Relaxed surfaces of WAlGe (P3212)

Miller indices refer to the conventional cell with roughly a = 4.8 Å, c = 6.7 Å. A slab's termination, or an adsorbate's site, needn't be the most stable one. Unless it was free, the lattice is the bulk crystal's, which may come from another functional.

A (2-1-11) slab (12 Al, 12 Ge and 12 W atoms), relaxed in r2SCAN:
36
Lattice="8.2312 0 0 4.0035 7.1919 0 0 0 22.3778" pbc="T T F"
Ge 2.942 0.991 7.403
Al 9.61 3.368 7.543
Ge 8.164 1.259 7.647
Al 6.572 3.754 7.668
Ge 10.954 5.526 7.825
Al 5.534 0.962 7.915
W 8.311 5.837 7.88
W 5.31 6.162 7.923
W 4.022 3.219 8.227
Ge 8.276 3.985 9.732
W 1.478 1.731 9.766
Al 6.78 6.58 9.926
W 6.532 2.155 10.027
Al 11.96 6.929 9.971
Ge 5.149 4.583 10.113
W 9.345 6.37 10.166
Al 2.622 4.064 10.307
Ge 4.014 1.639 10.36
Ge 1.409 0.108 12.018
Al 8.198 2.504 12.07
W 6.917 4.943 12.212
Ge 6.515 0.548 12.265
Al 5.157 2.93 12.406
W 3.737 5.351 12.351
Al 3.978 0.094 12.452
W 2.562 2.369 12.612
Ge 9.521 4.717 12.646
W 8.256 0.869 14.151
W 5.059 1.176 14.455
Al 5.265 5.643 14.463
W 7.886 5.587 14.498
Ge 6.872 3.126 14.552
Ge 3.727 3.489 14.731
Al 10.552 6.093 14.71
Al 9.412 3.252 14.835
Ge 2.497 0.729 14.975

A (2-1-11) slab with C added as an adsorbate (12 Al, 1 C, 12 Ge and 12 W atoms), relaxed in r2SCAN with the first 18 atoms held:
37
Lattice="8.2312 0 0 4.0035 7.1919 0 0 0 22.3778" pbc="T T F"
Ge 2.942 0.991 6.153
Al 9.61 3.368 6.293
Ge 8.164 1.259 6.397
Al 6.572 3.754 6.418
Ge 10.954 5.526 6.575
W 8.311 5.837 6.63
Al 5.534 0.962 6.665
W 5.31 6.162 6.673
W 4.022 3.219 6.977
W 1.478 1.731 8.516
Ge 8.276 3.985 8.482
Al 6.78 6.58 8.676
Al 11.96 6.929 8.721
W 6.532 2.155 8.777
Ge 5.149 4.583 8.863
W 9.345 6.37 8.916
Ge 4.014 1.639 9.11
Al 2.622 4.064 9.057
Ge 1.431 0.091 10.742
Al 8.203 2.494 10.806
W 6.949 4.947 10.921
Ge 6.541 0.535 11.016
Al 5.132 2.952 11.132
W 3.718 5.377 11.122
Al 3.992 0.113 11.205
W 2.551 2.353 11.402
Ge 9.518 4.676 11.38
W 8.197 0.862 13.046
Al 5.311 5.647 13.147
Ge 6.815 3.268 13.174
W 7.892 5.593 13.231
W 5.067 1.176 13.305
Ge 3.714 3.494 13.528
Al 10.539 5.9 13.509
Al 9.371 3.236 13.627
Ge 2.517 0.708 13.711
C 6.714 0.644 14.272

A (2-1-11) slab with C added as an adsorbate (12 Al, 1 C, 12 Ge and 12 W atoms), relaxed in r2SCAN with the first 18 atoms held:
37
Lattice="8.2312 0 0 4.0035 7.1919 0 0 0 22.3778" pbc="T T F"
Ge 2.942 0.991 6.153
Al 9.61 3.368 6.293
Ge 8.164 1.259 6.397
Al 6.572 3.754 6.418
Ge 10.954 5.526 6.575
W 8.311 5.837 6.63
Al 5.534 0.962 6.665
W 5.31 6.162 6.673
W 4.022 3.219 6.977
W 1.478 1.731 8.516
Ge 8.276 3.985 8.482
Al 6.78 6.58 8.676
Al 11.96 6.929 8.721
W 6.532 2.155 8.777
Ge 5.149 4.583 8.863
W 9.345 6.37 8.916
Ge 4.014 1.639 9.11
Al 2.622 4.064 9.057
Ge 1.411 0.138 10.762
Ge 6.456 0.571 10.933
Al 8.216 2.484 10.859
W 6.93 4.893 10.864
W 3.733 5.423 11.038
Al 5.1 3.013 11.148
Al 3.937 0.047 11.207
W 2.604 2.363 11.449
Ge 9.496 4.709 11.385
W 7.86 0.58 13.039
Al 5.461 5.546 13.088
W 5.019 1.197 13.215
Ge 6.787 3.205 13.199
W 8.212 5.701 13.398
Al 10.939 5.164 13.451
Al 9.264 3.008 13.571
Ge 2.4 0.709 13.682
C 10.092 6.856 13.836
Ge 3.605 3.029 14.215

A (2-1-11) slab with O added as an adsorbate (12 Al, 12 Ge, 1 O and 12 W atoms), relaxed in r2SCAN with the first 18 atoms held:
37
Lattice="8.2312 0 0 4.0035 7.1919 0 0 0 22.3778" pbc="T T F"
Ge 2.942 0.991 6.153
Al 9.61 3.368 6.293
Ge 8.164 1.259 6.397
Al 6.572 3.754 6.418
Ge 10.954 5.526 6.575
W 8.311 5.837 6.63
Al 5.534 0.962 6.665
W 5.31 6.162 6.673
W 4.022 3.219 6.977
W 1.478 1.731 8.516
Ge 8.276 3.985 8.482
Al 6.78 6.58 8.676
Al 11.96 6.929 8.721
W 6.532 2.155 8.777
Ge 5.149 4.583 8.863
W 9.345 6.37 8.916
Ge 4.014 1.639 9.11
Al 2.622 4.064 9.057
Ge 1.413 0.105 10.739
Al 8.22 2.494 10.796
W 6.916 4.926 10.929
Ge 6.507 0.55 11.054
Al 5.158 2.932 11.132
W 3.729 5.351 11.106
Al 3.965 0.071 11.23
W 2.589 2.362 11.369
Ge 9.524 4.718 11.444
W 8.314 0.848 12.871
Ge 6.853 3.083 13.224
Al 5.335 5.639 13.176
W 4.981 1.221 13.253
W 7.909 5.526 13.302
Ge 3.695 3.544 13.487
Al 9.397 3.195 13.585
Al 10.861 6.068 13.638
Ge 2.457 0.802 13.74
O 9.291 6.604 14.309

A (2-1-11) slab with O added as an adsorbate (12 Al, 12 Ge, 1 O and 12 W atoms), relaxed in r2SCAN with the first 18 atoms held:
37
Lattice="8.2312 0 0 4.0035 7.1919 0 0 0 22.3778" pbc="T T F"
Ge 2.942 0.991 6.153
Al 9.61 3.368 6.293
Ge 8.164 1.259 6.397
Al 6.572 3.754 6.418
Ge 10.954 5.526 6.575
W 8.311 5.837 6.63
Al 5.534 0.962 6.665
W 5.31 6.162 6.673
W 4.022 3.219 6.977
W 1.478 1.731 8.516
Ge 8.276 3.985 8.482
Al 6.78 6.58 8.676
Al 11.96 6.929 8.721
W 6.532 2.155 8.777
Ge 5.149 4.583 8.863
W 9.345 6.37 8.916
Ge 4.014 1.639 9.11
Al 2.622 4.064 9.057
Ge 1.42 0.102 10.785
Al 8.218 2.497 10.775
Ge 6.518 0.543 11.013
W 6.898 4.921 10.981
Al 5.136 2.931 11.121
W 3.742 5.344 11.128
Al 3.964 0.07 11.223
W 2.566 2.391 11.339
Ge 9.508 4.727 11.381
W 8.283 0.884 12.895
Ge 6.897 3.029 13.088
W 5.008 1.209 13.202
W 7.838 5.585 13.383
Al 5.083 5.748 13.408
Ge 3.723 3.535 13.465
Al 10.508 6.165 13.478
Al 9.406 3.327 13.592
Ge 2.476 0.991 13.723
O 6.436 5.491 14.59

A (2-1-11) slab with O added as an adsorbate (12 Al, 12 Ge, 1 O and 12 W atoms), relaxed in r2SCAN with the first 18 atoms held:
37
Lattice="8.2312 0 0 4.0035 7.1919 0 0 0 22.3778" pbc="T T F"
Ge 2.942 0.991 6.153
Al 9.61 3.368 6.293
Ge 8.164 1.259 6.397
Al 6.572 3.754 6.418
Ge 10.954 5.526 6.575
W 8.311 5.837 6.63
Al 5.534 0.962 6.665
W 5.31 6.162 6.673
W 4.022 3.219 6.977
W 1.478 1.731 8.516
Ge 8.276 3.985 8.482
Al 6.78 6.58 8.676
Al 11.96 6.929 8.721
W 6.532 2.155 8.777
Ge 5.149 4.583 8.863
W 9.345 6.37 8.916
Ge 4.014 1.639 9.11
Al 2.622 4.064 9.057
Ge 1.449 0.086 10.749
W 6.904 4.852 10.747
Al 8.229 2.49 10.802
Ge 6.496 0.555 11.034
Al 5.153 2.928 11.146
W 3.721 5.365 11.126
Al 7.967 7.154 11.346
W 2.584 2.353 11.378
Ge 9.45 4.72 11.448
W 8.325 0.865 12.868
Ge 6.937 3.159 13.143
Al 5.465 5.653 13.061
W 5.063 1.282 13.213
Ge 3.745 3.602 13.432
Al 10.584 6.154 13.458
Al 9.468 3.243 13.62
Ge 2.539 0.83 13.746
W 7.994 5.573 13.831
O 7.895 5.568 15.536

A (11-21) slab (12 Al, 12 Ge and 12 W atoms), relaxed in r2SCAN:
36
Lattice="8.2312 0 0 -4.0035 7.1919 0 0 0 22.2987" pbc="T T F"
Ge 2.787 2.286 7.446
Al 4.205 4.575 7.39
Al 5.482 2.024 7.571
Ge -0.041 6.509 7.714
Al 0.196 2.29 7.802
Ge 3.016 6.927 7.837
W -2.621 7.069 7.819
W -1.45 4.342 7.931
W 1.61 4.605 8.149
Al 2.898 0.751 9.735
W 4.243 3.075 9.779
W 5.429 0.245 9.895
Ge -2.615 5.391 9.861
Ge -1.402 2.597 9.964
W 0.295 0.545 10.13
Al -0.047 4.997 10.112
Ge 1.622 2.991 10.253
Al 3.025 5.378 10.272
Ge 4.248 1.448 12.046
Al 5.651 3.834 12.027
Al 6.813 0.965 12.187
W -1.248 6.29 12.168
Ge 1.371 5.805 12.334
W -0.004 3.438 12.404
Ge 4.402 6.104 12.437
W 3.047 3.778 12.52
Al 1.67 1.473 12.564
W 5.664 2.222 14.15
W 2.919 6.612 14.368
Ge -1.223 4.58 14.462
W -2.36 6.916 14.479
Al 0.325 7.052 14.497
Ge -0.1 1.706 14.585
Al 1.525 4.35 14.728
Ge 3.065 2.123 14.853
Al 4.375 4.475 14.909

A (11-21) slab with C added as an adsorbate (12 Al, 1 C, 12 Ge and 12 W atoms), relaxed in r2SCAN with the first 18 atoms held:
37
Lattice="8.2312 0 0 -4.0035 7.1919 0 0 0 22.2987" pbc="T T F"
Al 4.205 4.575 6.14
Ge 2.787 2.286 6.196
Al 5.482 2.024 6.321
Ge -0.041 6.509 6.464
Al 0.196 2.29 6.552
Ge 3.016 6.927 6.587
W -2.621 7.069 6.569
W -1.45 4.342 6.681
W 1.61 4.605 6.899
Al 2.898 0.751 8.485
W 4.243 3.075 8.529
W 5.429 0.245 8.645
Ge -2.615 5.391 8.611
Ge -1.402 2.597 8.714
W 0.295 0.545 8.88
Al -0.047 4.997 8.862
Ge 1.622 2.991 9.003
Al 3.025 5.378 9.022
Ge 4.243 1.448 10.801
Al 5.645 3.85 10.766
Al 6.808 0.958 10.931
W -1.23 6.292 10.9
W -0.021 3.41 11.096
Ge 1.344 5.759 11.056
Ge 4.423 6.126 11.216
Al 1.67 1.466 11.305
W 3.067 3.793 11.314
W 5.67 2.216 12.894
Ge -1.213 4.571 13.178
W 2.968 6.519 13.22
Ge -0.111 1.772 13.27
W -2.331 6.938 13.328
Al 0.357 7.028 13.275
Al 1.421 4.253 13.412
Ge 3.032 2.052 13.635
Al 4.365 4.257 13.786
C 4.409 6.124 14.44

A (11-21) slab with C added as an adsorbate (12 Al, 1 C, 12 Ge and 12 W atoms), relaxed in r2SCAN with the first 18 atoms held:
37
Lattice="8.2312 0 0 -4.0035 7.1919 0 0 0 22.2987" pbc="T T F"
Al 4.205 4.575 6.14
Ge 2.787 2.286 6.196
Al 5.482 2.024 6.321
Ge -0.041 6.509 6.464
Al 0.196 2.29 6.552
Ge 3.016 6.927 6.587
W -2.621 7.069 6.569
W -1.45 4.342 6.681
W 1.61 4.605 6.899
Al 2.898 0.751 8.485
W 4.243 3.075 8.529
W 5.429 0.245 8.645
Ge -2.615 5.391 8.611
Ge -1.402 2.597 8.714
W 0.295 0.545 8.88
Al -0.047 4.997 8.862
Ge 1.622 2.991 9.003
Al 3.025 5.378 9.022
Al 5.658 3.856 10.73
Ge 4.25 1.445 10.795
W -1.23 6.299 10.911
Al 6.835 0.954 10.96
W -0.03 3.41 11.134
Ge 1.372 5.778 11.098
Ge 4.439 6.098 11.178
Al 1.661 1.456 11.298
W 3.068 3.767 11.276
W 5.671 2.251 12.967
Ge -1.205 4.595 13.171
W 2.927 6.505 13.162
W -2.36 6.902 13.253
Al 0.3 6.98 13.31
Ge -0.025 1.712 13.483
Al 1.504 4.254 13.47
Ge 3.039 2.105 13.616
Al 4.386 4.432 13.725
C 6.134 0.787 14.176

A (11-21) slab with O added as an adsorbate (12 Al, 12 Ge, 1 O and 12 W atoms), relaxed in r2SCAN with the first 18 atoms held:
37
Lattice="8.2312 0 0 -4.0035 7.1919 0 0 0 22.2987" pbc="T T F"
Al 4.205 4.575 6.14
Ge 2.787 2.286 6.196
Al 5.482 2.024 6.321
Ge -0.041 6.509 6.464
Al 0.196 2.29 6.552
Ge 3.016 6.927 6.587
W -2.621 7.069 6.569
W -1.45 4.342 6.681
W 1.61 4.605 6.899
Al 2.898 0.751 8.485
W 4.243 3.075 8.529
W 5.429 0.245 8.645
Ge -2.615 5.391 8.611
Ge -1.402 2.597 8.714
W 0.295 0.545 8.88
Al -0.047 4.997 8.862
Ge 1.622 2.991 9.003
Al 3.025 5.378 9.022
Ge 4.245 1.459 10.78
Al 5.657 3.845 10.765
Al 6.809 0.955 10.935
W -1.247 6.3 10.917
W -0.011 3.419 11.14
Ge 1.374 5.801 11.069
Ge 4.408 6.117 11.183
Al 1.672 1.474 11.304
W 3.074 3.787 11.315
W 5.659 2.209 12.877
W 2.92 6.576 13.143
Ge -1.225 4.561 13.192
Al 0.341 7.061 13.191
Ge -0.107 1.744 13.295
W -2.352 6.917 13.274
Al 1.442 4.297 13.428
Ge 3.014 2.043 13.63
Al 4.318 4.228 13.74
O 4.42 5.891 14.384

A (11-21) slab with O added as an adsorbate (12 Al, 12 Ge, 1 O and 12 W atoms), relaxed in r2SCAN with the first 18 atoms held:
37
Lattice="8.2312 0 0 -4.0035 7.1919 0 0 0 22.2987" pbc="T T F"
Al 4.205 4.575 6.14
Ge 2.787 2.286 6.196
Al 5.482 2.024 6.321
Ge -0.041 6.509 6.464
Al 0.196 2.29 6.552
Ge 3.016 6.927 6.587
W -2.621 7.069 6.569
W -1.45 4.342 6.681
W 1.61 4.605 6.899
Al 2.898 0.751 8.485
W 4.243 3.075 8.529
W 5.429 0.245 8.645
Ge -2.615 5.391 8.611
Ge -1.402 2.597 8.714
W 0.295 0.545 8.88
Al -0.047 4.997 8.862
Ge 1.622 2.991 9.003
Al 3.025 5.378 9.022
Ge 4.238 1.46 10.784
Al 5.633 3.828 10.769
Al 6.835 0.995 10.914
W -1.246 6.304 10.925
Ge 1.375 5.838 11.045
W -0.014 3.452 11.16
Ge 4.398 6.12 11.188
Al 1.656 1.478 11.328
W 3.026 3.795 11.304
W 5.67 2.162 12.888
W 2.906 6.676 13.131
Ge -1.309 4.557 13.156
W -2.399 6.91 13.249
Al 0.266 7.012 13.32
Ge -0.078 1.742 13.439
Al 1.422 4.094 13.461
Al 4.406 4.47 13.567
Ge 3.124 2.119 13.665
O 1.331 5.763 14.164

A (11-21) slab with O added as an adsorbate (12 Al, 12 Ge, 1 O and 12 W atoms), relaxed in r2SCAN with the first 18 atoms held:
37
Lattice="8.2312 0 0 -4.0035 7.1919 0 0 0 22.2987" pbc="T T F"
Al 4.205 4.575 6.14
Ge 2.787 2.286 6.196
Al 5.482 2.024 6.321
Ge -0.041 6.509 6.464
Al 0.196 2.29 6.552
Ge 3.016 6.927 6.587
W -2.621 7.069 6.569
W -1.45 4.342 6.681
W 1.61 4.605 6.899
Al 2.898 0.751 8.485
W 4.243 3.075 8.529
W 5.429 0.245 8.645
Ge -2.615 5.391 8.611
Ge -1.402 2.597 8.714
W 0.295 0.545 8.88
Al -0.047 4.997 8.862
Ge 1.622 2.991 9.003
Al 3.025 5.378 9.022
Ge 4.228 1.461 10.777
Al 5.642 3.867 10.774
W -1.21 6.298 10.761
Al 6.814 0.953 10.945
Ge 1.374 5.827 11.072
W 0.002 3.425 11.15
W 3.013 3.787 11.278
Ge 4.477 6.132 11.263
Al 1.664 1.407 11.386
W 5.618 2.245 12.885
Ge -1.236 4.686 13.115
W 2.879 6.645 13.132
Al 0.227 7.101 13.12
Ge -0.146 1.784 13.342
Al 1.459 4.391 13.492
Ge 3.063 2.237 13.619
Al 4.335 4.502 13.665
W -2.478 6.959 13.754
O -2.323 6.982 15.455
